Relaxed point defects in ZrO2 (Pca21)

Each is one defect in a periodic cell, named by the atoms that it adds and removes. Nearby atoms may have rearranged, and its site needn't be the most stable one. Unless it was free, the lattice is the bulk crystal's, which may come from another functional.

N in place of one O atom (NO63Zr32, charge +3), loosely relaxed in r2SCAN:
96
Lattice="10.5737 0 0 5.2868 -10.1458 0 5.2868 0 -10.1966" pbc="T T T"
Zr 13.384 -6.237 -10.156
Zr 10.735 -3.85 -10.17
O 14.626 -9.952 -8.953
O 9.303 -4.824 -8.956
O 19.925 -9.939 -8.909
O 17.268 -5.255 -8.897
O 14.643 -4.86 -8.882
O 6.699 -0.2 -8.94
O 11.987 -0.162 -8.935
O 11.992 -5.227 -8.754
O 11.305 -7.962 -8.433
O 16.562 -7.944 -8.358
O 8.62 -7.27 -8.381
O 13.956 -7.287 -8.42
O 5.999 -2.855 -8.391
O 11.326 -2.816 -8.422
O 8.643 -2.171 -8.38
O 13.949 -2.154 -8.418
Zr 13.077 -8.991 -7.767
Zr 10.314 -6.276 -7.837
Zr 18.322 -8.976 -7.654
Zr 7.76 -3.866 -7.651
Zr 13.113 -3.771 -7.661
Zr 5.14 -1.162 -7.673
Zr 10.409 -1.151 -7.699
Zr 15.668 -6.258 -7.611
O 14.408 -9.871 -6.385
O 9.229 -4.93 -6.372
O 11.796 -0.19 -6.373
O 6.514 -0.139 -6.37
O 9.148 -9.956 -6.335
O 6.469 -5.222 -6.331
O 14.266 -4.954 -6.331
N 11.569 -6.651 -6.067
O 12.429 -7.791 -5.999
O 4.492 -2.251 -5.913
O 9.837 -2.108 -5.915
O 7.322 -7.92 -5.831
O 15.159 -7.265 -5.776
O 10.241 -7.185 -5.781
O 12.369 -3.017 -5.829
O 7.204 -2.849 -5.848
Zr 8.104 -1.147 -5.161
Zr 16.053 -8.944 -5.096
Zr 8.067 -6.193 -5.065
Zr 5.447 -3.85 -5.075
Zr 13.337 -1.248 -5.108
Zr 10.693 -9.142 -5.007
Zr 13.452 -6.236 -4.883
Zr 10.536 -3.61 -4.8
O 11.998 -5.11 -3.85
O 9.358 -10.051 -3.804
O 14.624 -9.946 -3.827
O 6.763 -5.257 -3.769
O 9.347 -4.943 -3.763
O 14.718 -4.906 -3.773
O 6.713 -0.2 -3.822
O 12.019 -0.173 -3.822
O 8.839 -2.354 -3.506
O 11.376 -7.913 -3.387
O 8.724 -7.347 -3.392
O 6.017 -7.944 -3.277
O 6.064 -2.855 -3.309
O 3.406 -2.254 -3.35
O 13.973 -7.254 -3.175
O 11.369 -2.756 -3.185
Zr 13.041 -8.958 -2.527
Zr 7.783 -8.948 -2.542
Zr 5.19 -6.264 -2.465
Zr 10.429 -6.289 -2.543
Zr 7.794 -3.868 -2.514
Zr 13.098 -3.873 -2.511
Zr 5.131 -1.23 -2.502
Zr 10.412 -1.084 -2.51
O 9.143 -9.971 -1.278
O 14.429 -9.931 -1.269
O 11.783 -5.254 -1.282
O 3.868 -4.886 -1.265
O 1.221 -0.161 -1.267
O 6.497 -0.153 -1.28
O 6.523 -5.223 -1.186
O 9.149 -4.885 -1.241
O 7.206 -7.905 -0.766
O 12.472 -7.921 -0.759
O 9.828 -7.272 -0.782
O 7.199 -2.813 -0.785
O 4.549 -2.212 -0.753
O 9.826 -2.186 -0.776
O 1.931 -2.892 -0.706
O 4.579 -7.217 -0.644
Zr 5.445 -8.939 -0.006
Zr 10.723 -8.932 -0.002
Zr 13.323 -6.216 -0.029
Zr 10.725 -3.874 0
Zr 2.79 -1.199 -0.015
Zr 8.082 -1.145 -0.013

N in place of one O atom (NO63Zr32, atomic moments summing to 0.7 μB), loosely relaxed in r2SCAN:
96
Lattice="10.5737 0 0 5.2868 -10.1458 0 5.2868 0 -10.1966" pbc="T T T"
Zr 10.738 -8.961 -10.195
Zr 13.378 -6.251 -10.182
Zr 10.733 -3.875 -10.183
O 14.641 -9.958 -8.922
O 19.933 -9.964 -8.922
O 17.284 -5.26 -8.934
O 9.344 -4.881 -8.927
O 14.651 -4.885 -8.924
O 6.718 -0.191 -8.918
O 11.999 -0.185 -8.922
O 12.002 -5.255 -8.847
O 11.28 -7.975 -8.36
O 16.561 -7.962 -8.376
O 8.603 -7.278 -8.39
O 13.926 -7.26 -8.361
O 5.995 -2.882 -8.385
O 11.288 -2.87 -8.371
O 8.642 -2.193 -8.38
O 13.931 -2.179 -8.379
Zr 18.338 -8.968 -7.651
Zr 10.374 -6.281 -7.669
Zr 15.713 -6.253 -7.665
Zr 7.765 -3.887 -7.661
Zr 5.135 -1.181 -7.655
Zr 10.41 -1.173 -7.658
Zr 13.057 -8.962 -7.644
Zr 13.089 -3.843 -7.62
O 9.154 -9.955 -6.371
O 14.44 -9.961 -6.372
N 11.809 -5.355 -6.367
O 6.511 -5.264 -6.371
O 9.129 -4.886 -6.372
O 14.472 -4.873 -6.374
O 6.505 -0.203 -6.371
O 11.791 -0.189 -6.368
O 7.229 -7.962 -5.82
O 12.547 -8.019 -5.773
O 9.865 -7.262 -5.813
O 15.176 -7.269 -5.838
O 7.221 -2.881 -5.828
O 12.503 -2.862 -5.826
O 4.573 -2.194 -5.831
O 9.856 -2.181 -5.836
Zr 10.746 -8.961 -5.1
Zr 16.028 -8.967 -5.099
Zr 8.085 -6.257 -5.099
Zr 13.432 -6.28 -5.115
Zr 5.458 -3.885 -5.103
Zr 10.709 -3.862 -5.113
Zr 8.088 -1.179 -5.104
Zr 13.387 -1.169 -5.099
O 11.98 -5.279 -3.881
O 9.359 -9.959 -3.819
O 14.646 -9.963 -3.822
O 6.711 -5.26 -3.807
O 9.349 -4.882 -3.825
O 14.644 -4.89 -3.825
O 6.71 -0.195 -3.817
O 12.004 -0.186 -3.816
O 5.995 -7.953 -3.27
O 11.273 -7.965 -3.262
O 8.633 -7.261 -3.268
O 5.995 -2.882 -3.272
O 11.283 -2.885 -3.28
O 3.355 -2.195 -3.277
O 8.64 -2.193 -3.278
O 13.934 -7.262 -3.244
Zr 13.052 -8.958 -2.556
Zr 10.403 -6.259 -2.566
Zr 13.051 -3.896 -2.575
Zr 5.125 -1.184 -2.55
Zr 10.413 -1.186 -2.553
Zr 7.766 -8.957 -2.545
Zr 5.127 -6.253 -2.538
Zr 7.767 -3.883 -2.544
O 9.143 -9.96 -1.271
O 14.432 -9.954 -1.274
O 11.789 -5.259 -1.302
O 3.857 -4.879 -1.279
O 9.144 -4.886 -1.271
O 1.212 -0.185 -1.27
O 6.501 -0.188 -1.27
O 6.502 -5.258 -1.235
O 7.223 -7.952 -0.715
O 12.503 -7.955 -0.729
O 4.583 -7.257 -0.709
O 9.857 -7.255 -0.72
O 1.934 -2.884 -0.741
O 7.221 -2.877 -0.723
O 4.581 -2.189 -0.721
O 9.862 -2.19 -0.732
Zr 10.731 -8.957 -0.007
Zr 13.375 -6.257 -0.021
Zr 10.734 -3.888 -0.019
Zr 2.8 -1.188 -0.009
Zr 8.09 -1.176 -0.012

N in place of one O atom (NO127Zr64, charge -1), loosely relaxed in r2SCAN:
192
Lattice="0 10.1458 10.1966 0 10.1458 -10.1966 -10.5737 10.1458 0" pbc="T T T"
O -1.236 10.318 -8.929
O -3.864 15.033 -8.919
O -6.501 15.4 -8.92
O -9.148 20.033 -8.923
O -1.968 13.036 -8.372
O -7.211 18.085 -8.381
Zr -0.157 8.969 -7.663
Zr -2.8 11.329 -7.66
Zr -5.447 14.032 -7.655
Zr -8.088 16.403 -7.65
O -1.42 10.335 -6.375
O -4.072 15.03 -6.371
O -6.712 15.4 -6.367
O -9.347 20.087 -6.365
O -0.706 7.953 -5.822
O -3.345 12.335 -5.822
O -5.991 13.026 -5.829
O -0.702 13.045 -5.786
O -8.633 17.404 -5.821
O -3.354 17.413 -5.821
O -5.997 18.091 -5.827
O -8.611 22.461 -5.769
Zr -2.472 8.965 -5.108
Zr -5.118 11.333 -5.108
Zr -7.766 14.031 -5.103
Zr -2.475 14.04 -5.104
Zr -10.406 16.405 -5.102
Zr -5.122 16.402 -5.104
Zr -7.764 19.115 -5.11
Zr -10.402 21.478 -5.117
O -1.213 5.257 -3.824
O -3.853 9.96 -3.823
O -6.495 10.325 -3.832
O -1.212 10.336 -3.824
O -9.137 15.034 -3.818
O -3.858 15.033 -3.818
O -6.499 15.406 -3.815
O -1.212 15.407 -3.81
O -9.146 20.101 -3.819
O -3.859 20.103 -3.822
O -6.504 20.48 -3.816
O -9.147 25.176 -3.817
O -1.933 7.959 -3.276
O -4.577 12.334 -3.276
O -7.209 13.02 -3.295
O -1.941 13.035 -3.261
O -9.867 17.408 -3.275
O -4.578 17.409 -3.273
O -7.22 18.099 -3.273
O -1.934 18.098 -3.276
O -9.873 22.474 -3.259
O -7.227 23.183 -3.257
Zr -0.16 3.884 -2.553
Zr -2.801 6.257 -2.555
Zr -5.444 8.964 -2.557
Zr -0.156 8.963 -2.557
Zr -8.093 11.325 -2.566
Zr -2.803 11.333 -2.554
Zr -0.163 14.032 -2.551
Zr -2.802 16.404 -2.552
Zr -5.451 19.107 -2.553
Zr -8.096 21.477 -2.557
Zr -5.454 14.027 -2.548
Zr -8.093 16.401 -2.545
O -1.431 5.266 -1.276
O -4.067 9.959 -1.274
O -6.703 10.336 -1.284
O -1.425 10.333 -1.274
O -9.371 15.037 -1.267
O -4.075 15.031 -1.269
O -6.726 15.393 -1.261
O -1.43 15.403 -1.267
O -9.36 20.108 -1.272
O -4.082 20.105 -1.271
O -6.719 20.478 -1.271
O -9.359 25.174 -1.269
O -0.733 2.875 -0.762
O -8.627 12.354 -0.79
O -3.351 7.266 -0.729
O -5.992 7.951 -0.737
O -0.708 7.96 -0.725
O -3.347 12.335 -0.726
O -5.989 13.025 -0.726
O -0.705 13.028 -0.719
O -8.642 17.42 -0.733
O -3.355 17.405 -0.728
O -5.997 18.096 -0.726
O -0.707 18.091 -0.724
O -8.636 22.48 -0.721
O -3.36 22.482 -0.726
O -5.995 23.177 -0.722
O -8.636 27.546 -0.718
Zr -2.477 3.891 -0.004
Zr -5.125 6.261 0
Zr -7.765 8.967 -0.015
Zr -2.481 8.961 -0.005
Zr -5.125 11.328 -0.005
Zr -10.384 11.371 0.045
Zr -7.78 14.016 0.024
Zr -2.479 14.032 -0.004
Zr -10.413 16.403 0.003
Zr -5.127 16.399 0
Zr -7.772 19.109 -0.007
Zr -2.481 19.11 -0.008
Zr -10.409 21.476 -0.005
Zr -5.128 21.476 -0.007
Zr -7.768 24.18 -0.006
Zr -10.412 26.545 0
O -1.215 5.258 1.27
O -3.858 9.958 1.276
O -6.503 10.327 1.266
O -1.215 10.332 1.275
O -3.851 15.032 1.279
O -9.119 15.08 1.275
O -6.486 15.414 1.286
O -1.213 15.399 1.279
O -9.145 20.108 1.274
O -3.867 20.101 1.275
O -6.505 20.479 1.276
O -9.142 25.171 1.28
O -4.573 7.264 1.822
O -1.932 7.954 1.822
N -9.829 12.341 1.809
O -4.56 12.336 1.82
O -7.166 13.031 1.82
O -1.929 13.026 1.822
O -9.861 17.425 1.827
O -4.575 17.411 1.825
O -7.218 18.109 1.822
O -1.929 18.094 1.822
O -9.865 22.479 1.824
O -4.588 22.473 1.827
O -7.222 23.173 1.822
O -9.873 27.532 1.842
Zr -0.135 3.85 2.536
Zr -2.796 6.251 2.546
Zr -5.453 8.966 2.541
Zr -0.16 8.964 2.545
Zr -8.139 11.347 2.526
Zr -2.801 11.327 2.541
Zr -5.438 14.034 2.545
Zr -0.157 14.032 2.543
Zr -8.082 16.408 2.549
Zr -2.799 16.406 2.543
Zr -5.444 19.109 2.541
Zr -8.09 21.476 2.54
O -4.06 9.955 3.823
O -6.685 10.321 3.84
O -1.424 10.333 3.826
O -9.341 15.03 3.832
O -4.058 15.036 3.832
O -6.702 15.41 3.83
O -1.421 15.406 3.825
O -9.351 20.105 3.821
O -4.066 20.104 3.826
O -6.709 20.478 3.821
O -9.357 25.173 3.831
O -1.442 5.287 3.852
O -0.704 7.96 4.374
O -3.352 12.336 4.365
O -5.981 13.037 4.385
O -0.709 13.026 4.365
O -8.638 17.41 4.378
O -3.348 17.412 4.373
O -5.994 18.099 4.369
O -8.635 22.482 4.364
Zr -2.477 8.959 5.096
Zr -5.125 11.325 5.09
Zr -7.761 14.037 5.096
Zr -2.478 14.031 5.09
Zr -10.414 16.397 5.09
Zr -5.122 16.402 5.092
Zr -7.766 19.107 5.09
Zr -10.41 21.475 5.086
O -1.21 10.334 6.372
O -3.856 15.032 6.377
O -6.5 15.408 6.378
O -9.146 20.103 6.366
O -4.585 12.336 6.925
O -1.937 13.024 6.909
O -9.866 17.409 6.928
O -4.575 17.411 6.917
O -7.22 18.102 6.92
O -9.86 22.489 6.893
Zr -2.803 11.328 7.644
Zr -5.447 14.033 7.644
Zr -8.095 16.405 7.644
Zr -0.157 8.971 7.654
O -1.454 10.302 8.907
O -4.072 15.036 8.926
O -6.716 15.406 8.927
O -9.34 20.103 8.92

N in place of one O atom (NO127Zr64, charge +1), loosely relaxed in r2SCAN:
192
Lattice="0 10.1458 10.1966 0 10.1458 -10.1966 -10.5737 10.1458 0" pbc="T T T"
O -1.185 10.363 -8.921
O -3.851 15.02 -8.916
O -6.498 15.407 -8.924
O -9.172 20.049 -8.917
O -1.804 12.986 -8.409
O -7.228 18.11 -8.361
Zr -0.183 8.941 -7.668
Zr -2.785 11.328 -7.655
Zr -5.443 14.035 -7.657
Zr -8.09 16.391 -7.655
O -1.422 10.331 -6.371
O -4.062 15.028 -6.367
O -6.714 15.389 -6.376
O -9.378 20.056 -6.352
O -6.696 20.394 -6.3
O -0.727 7.936 -5.846
O -3.341 12.343 -5.832
O -5.994 13.019 -5.839
O -0.699 13.042 -5.84
O -8.635 17.382 -5.813
O -3.359 17.417 -5.832
O -5.996 18.057 -5.821
O -8.621 22.413 -5.747
Zr -2.478 8.971 -5.099
Zr -5.123 11.333 -5.11
Zr -7.771 14.027 -5.112
Zr -2.477 14.04 -5.097
Zr -10.417 16.395 -5.113
Zr -5.119 16.382 -5.096
Zr -10.419 21.496 -5.087
Zr -7.767 19.047 -5.04
O -1.212 5.254 -3.821
O -3.863 9.964 -3.822
O -6.504 10.329 -3.831
O -1.22 10.334 -3.818
O -9.15 15.029 -3.832
O -3.859 15.023 -3.804
O -6.505 15.4 -3.819
O -1.217 15.408 -3.817
O -9.147 20.102 -3.811
O -3.857 20.112 -3.819
O -6.491 20.467 -3.792
O -9.149 25.171 -3.827
O -1.933 7.956 -3.279
O -4.59 12.34 -3.271
O -7.218 13.03 -3.291
O -1.935 13.025 -3.281
O -9.862 17.426 -3.299
O -4.576 17.41 -3.276
O -7.207 18.095 -3.251
O -1.94 18.1 -3.271
O -9.874 22.481 -3.255
O -7.203 23.163 -3.298
Zr -0.165 3.869 -2.577
Zr -5.454 8.971 -2.552
Zr -0.163 8.974 -2.555
Zr -8.096 11.325 -2.593
Zr -2.814 11.335 -2.553
Zr -8.109 16.407 -2.574
Zr -8.089 21.475 -2.556
Zr -2.798 6.261 -2.549
Zr -5.46 14.032 -2.54
Zr -0.167 14.039 -2.55
Zr -2.815 16.406 -2.544
Zr -5.431 19.104 -2.532
O -1.426 5.261 -1.272
O -4.079 9.964 -1.273
O -6.725 10.333 -1.271
O -1.438 10.351 -1.275
O -9.381 15.056 -1.298
O -6.73 15.443 -1.275
O -1.436 15.408 -1.269
O -9.36 20.114 -1.273
O -4.068 20.117 -1.269
O -6.715 20.478 -1.261
O -9.358 25.179 -1.278
O -4.094 15.034 -1.247
O -8.691 12.372 -0.869
O -0.728 2.864 -0.778
O -8.659 17.43 -0.754
O -3.352 7.269 -0.723
O -5.996 7.957 -0.72
O -0.724 7.99 -0.725
O -3.392 12.351 -0.726
O -6.076 13.027 -0.704
O -0.724 13.035 -0.718
O -3.374 17.412 -0.715
O -5.989 18.098 -0.712
O -0.712 18.097 -0.726
O -8.641 22.49 -0.733
O -3.357 22.492 -0.742
O -5.993 23.17 -0.74
O -8.638 27.552 -0.729
Zr -7.879 14.083 -0.108
Zr -2.469 3.888 -0.015
Zr -5.12 6.251 -0.013
Zr -7.766 8.945 -0.014
Zr -2.498 8.982 -0.005
Zr -10.369 11.341 -0.037
Zr -5.157 11.339 -0.021
Zr -2.488 14.038 -0.006
Zr -10.43 16.448 -0.008
Zr -5.144 16.392 0.022
Zr -7.77 19.109 -0.012
Zr -2.478 19.114 -0.024
Zr -10.414 21.48 -0.011
Zr -5.123 21.483 0.002
Zr -7.765 24.179 -0.011
Zr -10.411 26.542 -0.007
O -9.165 15.154 1.233
O -1.241 5.296 1.271
O -3.887 9.983 1.28
O -6.527 10.347 1.31
O -1.232 10.35 1.27
O -3.83 15.054 1.301
O -6.516 15.202 1.286
O -1.209 15.407 1.279
O -9.142 20.111 1.271
O -3.844 20.1 1.279
O -6.492 20.467 1.283
O -9.139 25.169 1.27
N -9.527 12.531 1.735
O -8.051 12.912 1.694
O -4.582 7.257 1.816
O -1.954 7.977 1.826
O -4.71 12.366 1.806
O -1.977 13.033 1.825
O -9.874 17.448 1.833
O -4.6 17.378 1.849
O -7.197 18.053 1.787
O -1.945 18.118 1.807
O -9.872 22.483 1.819
O -4.532 22.497 1.812
O -7.201 23.161 1.804
O -9.873 27.531 1.833
Zr -0.174 3.977 2.546
Zr -2.813 6.271 2.541
Zr -0.176 8.981 2.538
Zr -2.835 11.336 2.542
Zr -0.167 14.03 2.538
Zr -5.438 19.11 2.544
Zr -8.089 21.477 2.537
Zr -5.441 8.936 2.559
Zr -5.338 14.104 2.622
Zr -8.092 16.408 2.551
Zr -2.78 16.431 2.554
Zr -8.097 11.105 2.651
O -1.425 5.292 3.836
O -4.083 9.969 3.834
O -1.457 10.348 3.815
O -9.338 15.027 3.824
O -6.691 15.404 3.827
O -1.431 15.402 3.828
O -9.362 20.104 3.816
O -4.066 20.113 3.82
O -6.716 20.471 3.818
O -9.364 25.167 3.815
O -4.052 15.062 3.852
O -6.07 12.964 4.242
O -3.411 12.383 4.327
O -0.706 7.974 4.384
O -0.726 13.021 4.356
O -8.638 17.405 4.369
O -3.359 17.426 4.376
O -6.001 18.11 4.368
O -8.64 22.479 4.354
Zr -2.486 8.961 5.093
Zr -5.135 11.321 5.104
Zr -7.778 14.014 5.088
Zr -2.472 14.034 5.101
Zr -10.413 16.416 5.103
Zr -5.134 16.439 5.122
Zr -7.774 19.11 5.088
Zr -10.419 21.471 5.073
O -1.218 10.331 6.366
O -3.854 15.043 6.379
O -6.503 15.39 6.368
O -9.157 20.092 6.364
O -4.57 12.353 6.886
O -1.933 13.02 6.896
O -9.865 17.404 6.923
O -4.582 17.415 6.934
O -7.218 18.093 6.914
O -9.866 22.483 6.86
Zr -0.168 8.96 7.635
Zr -2.8 11.331 7.641
Zr -5.44 14.038 7.642
Zr -8.091 16.394 7.635
O -1.43 10.323 8.908
O -4.064 15.032 8.926
O -6.709 15.406 8.918
O -9.354 20.106 8.916

N in place of one O atom (NO127Zr64, charge +2, atomic moments summing to 0.7 μB), relaxed in r2SCAN:
192
Lattice="0 10.1458 10.1966 0 10.1458 -10.1966 -10.5737 10.1458 0" pbc="T T T"
O -1.268 10.256 -8.964
O -3.833 14.991 -8.924
O -6.489 15.409 -8.914
O -1.575 12.815 -8.422
O -7.245 18.134 -8.343
Zr -0.17 8.964 -7.651
Zr -2.878 11.183 -7.629
Zr -5.438 14.034 -7.648
Zr -8.086 16.403 -7.647
O -1.414 10.347 -6.374
O -4.065 15.033 -6.37
O -6.711 15.398 -6.372
O -9.34 20.117 -6.37
O -8.739 22.58 -5.993
O -3.345 12.331 -5.869
O -3.373 17.431 -5.854
O -0.702 7.965 -5.83
O -5.988 13.027 -5.827
O -0.713 13.086 -5.793
O -8.645 17.4 -5.822
O -6.003 18.086 -5.816
Zr -2.471 8.944 -5.085
Zr -5.127 11.336 -5.09
Zr -7.772 14.037 -5.103
Zr -2.498 14.017 -5.072
Zr -10.418 16.4 -5.103
Zr -5.124 16.395 -5.096
Zr -7.777 19.068 -5.069
Zr -10.419 21.493 -5.104
O -1.226 5.271 -3.826
O -3.858 9.962 -3.825
O -6.501 10.347 -3.802
O -1.21 10.337 -3.825
O -9.153 15.03 -3.815
O -3.864 15.033 -3.814
O -6.51 15.404 -3.816
O -1.212 15.399 -3.803
O -9.146 20.126 -3.828
O -3.858 20.107 -3.817
O -6.498 20.466 -3.813
O -9.128 25.195 -3.778
O -1.928 7.964 -3.276
O -4.571 12.349 -3.292
O -7.234 13.024 -3.272
O -1.933 13.019 -3.27
O -9.861 17.419 -3.281
O -4.573 17.41 -3.277
O -7.229 18.097 -3.253
O -1.923 18.074 -3.308
O -9.834 22.508 -3.323
O -7.204 23.155 -3.312
Zr -0.166 3.891 -2.577
Zr -2.811 6.273 -2.577
Zr -0.153 8.97 -2.553
Zr -8.083 21.472 -2.551
Zr -5.456 8.963 -2.544
Zr -8.097 11.331 -2.543
Zr -2.806 11.324 -2.547
Zr -5.462 14.032 -2.548
Zr -0.15 14.038 -2.546
Zr -8.103 16.396 -2.541
Zr -2.808 16.388 -2.55
Zr -5.442 19.1 -2.545
O -1.43 5.275 -1.282
O -4.076 9.956 -1.27
O -1.426 10.325 -1.276
O -4.083 15.015 -1.271
O -6.728 15.399 -1.266
O -1.429 15.398 -1.266
O -9.351 20.109 -1.278
O -4.07 20.111 -1.268
O -6.707 20.48 -1.27
O -9.353 25.178 -1.251
O -6.73 10.333 -1.246
O -9.38 15.031 -1.25
O -0.783 2.856 -0.821
O -3.358 7.258 -0.727
O -6.017 7.953 -0.713
O -0.707 7.951 -0.725
O -8.73 12.335 -0.706
O -3.368 12.332 -0.723
O -6.04 13.011 -0.729
O -0.713 13.016 -0.737
O -8.65 17.404 -0.705
O -3.371 17.377 -0.725
O -5.999 18.096 -0.717
O -0.727 18.09 -0.744
O -8.638 22.489 -0.743
O -3.354 22.492 -0.741
O -5.996 23.165 -0.743
O -8.621 27.545 -0.693
Zr -10.513 11.249 -0.16
Zr -2.501 3.936 -0.098
Zr -5.13 6.257 -0.019
Zr -7.783 8.97 0.022
Zr -2.48 8.962 -0.007
Zr -5.13 11.326 -0.004
Zr -7.8 14.022 -0.013
Zr -2.484 14.03 -0.006
Zr -10.419 16.414 0.01
Zr -5.144 16.379 -0.001
Zr -7.769 19.116 -0.019
Zr -2.503 19.058 -0.013
Zr -10.412 21.478 -0.004
Zr -5.124 21.476 -0.014
Zr -7.767 24.175 0.008
Zr -10.411 26.549 -0.005
O -1.253 5.229 1.287
O -3.852 9.95 1.281
O -9.181 10.177 1.283
O -6.475 10.307 1.302
O -1.214 10.333 1.27
O -9.159 15.009 1.338
O -3.873 15.014 1.274
O -6.529 15.382 1.286
O -1.212 15.405 1.279
O -3.909 20.049 1.275
O -9.149 20.094 1.275
O -6.505 20.491 1.28
O -9.138 25.189 1.293
N -0.223 2.358 1.64
O -4.591 7.239 1.808
O -1.931 7.953 1.822
O -4.617 12.331 1.826
O -7.341 12.992 1.799
O -1.937 13.026 1.82
O -4.602 17.38 1.834
O -7.236 18.111 1.815
O -1.95 18.082 1.836
O -9.844 22.495 1.806
O -4.437 22.518 1.793
O -7.171 23.155 1.812
O -9.845 27.611 1.794
O -9.887 17.378 1.859
Zr -2.831 6.274 2.534
Zr -0.16 8.976 2.544
Zr -2.812 11.335 2.538
Zr -5.474 14.027 2.546
Zr -0.16 14.035 2.544
Zr -2.818 16.385 2.543
Zr -5.477 19.08 2.536
Zr -8.092 21.473 2.543
Zr -5.423 8.932 2.557
Zr -7.973 11.259 2.62
Zr -8.075 16.438 2.569
Zr -0.121 4.163 2.735
O -4.077 9.965 3.831
O -1.435 10.342 3.811
O -4.098 15.019 3.819
O -6.727 15.393 3.84
O -1.433 15.408 3.823
O -9.358 20.127 3.818
O -4.059 20.082 3.82
O -6.701 20.486 3.831
O -9.361 25.186 3.829
O -1.452 5.324 3.868
O -6.697 10.302 3.857
O -9.328 15.153 3.932
O -6.059 12.978 4.331
O -0.703 7.996 4.392
O -3.371 12.343 4.365
O -0.713 13.034 4.366
O -3.348 17.395 4.391
O -8.64 17.469 4.385
O -6.002 18.094 4.361
O -8.64 22.494 4.364
Zr -2.494 8.974 5.082
Zr -5.117 11.328 5.105
Zr -7.774 14.043 5.118
Zr -2.489 14.039 5.08
Zr -5.128 16.404 5.093
Zr -7.761 19.136 5.104
Zr -10.417 21.484 5.085
Zr -10.414 16.497 5.192
O -1.23 10.342 6.359
O -3.865 15.036 6.37
O -6.498 15.4 6.381
O -9.153 20.115 6.37
O -4.574 12.341 6.907
O -1.943 13.038 6.89
O -4.581 17.413 6.927
O -7.217 18.105 6.924
O -9.876 22.47 6.93
O -9.845 17.416 6.968
Zr -0.184 8.96 7.612
Zr -2.813 11.348 7.62
Zr -5.449 14.03 7.634
Zr -8.064 16.408 7.676
O -1.45 10.295 8.88
O -4.052 15.022 8.913
O -6.697 15.391 8.931
O -9.348 20.036 8.905
